Relaxed surfaces of Nb3Sr2Hg2O10 (I4/mmm)

Miller indices refer to the conventional cell with roughly a = 4.0 Å, c = 31.5 Å. A slab's termination, or an adsorbate's site, needn't be the most stable one. Unless it was free, the lattice is the bulk crystal's, which may come from another functional.

A (001) slab (4 Hg, 6 Nb, 20 O and 4 Sr atoms), relaxed in r2SCAN+rVV10 with the first 22 atoms held:
34
Lattice="5.5652 0 0 0 5.5652 0 0 0 31.7799" pbc="T T F"
O 1.391 1.391 11.982
O 4.174 1.391 11.982
O 1.391 4.174 11.982
O 4.174 4.174 11.982
Sr 0 0 13.687
Sr 2.783 2.783 13.687
O 2.783 0 13.944
O 0 2.783 13.944
Nb 2.783 0 15.89
O 1.391 1.391 15.89
O 4.174 1.391 15.89
Nb 0 2.783 15.89
O 1.391 4.174 15.89
O 4.174 4.174 15.89
O 2.783 0 17.836
O 0 2.783 17.836
Sr 0 0 18.093
Sr 2.783 2.783 18.093
O 1.391 1.391 19.798
O 4.174 1.391 19.798
O 1.391 4.174 19.798
O 4.174 4.174 19.798
Hg 1.391 1.391 8.059
Hg 1.391 4.174 8.059
O 2.746 0 9.8
O 0.037 2.783 9.8
Nb 2.785 0 11.571
Nb 5.563 2.783 11.571
Nb 2.785 0 20.209
Nb 5.563 2.783 20.209
O 2.746 0 21.979
O 0.037 2.783 21.979
Hg 1.391 1.391 23.721
Hg 1.391 4.174 23.721

A (001) slab (2 Hg, 3 Nb, 10 O and 2 Sr atoms), relaxed in r2SCAN+rVV10 with the first 8 atoms held:
17
Lattice="3.9352 0 0 0 3.9352 0 0 0 29.6811" pbc="T T F"
O 1.968 0 11.982
O 0 1.968 11.982
Sr 0 0 13.687
O 1.968 1.968 13.944
O 1.968 0 15.89
O 0 1.968 15.89
Nb 1.968 1.968 15.89
O 1.968 1.968 17.836
Hg 1.968 0 7.888
Hg 0 1.968 7.888
O 1.968 1.968 9.835
Nb 1.968 1.968 11.637
Sr 0 0 18.241
O 1.968 0 19.903
O 0 1.968 19.903
Nb 1.968 1.968 20.436
O 1.968 1.968 22.132
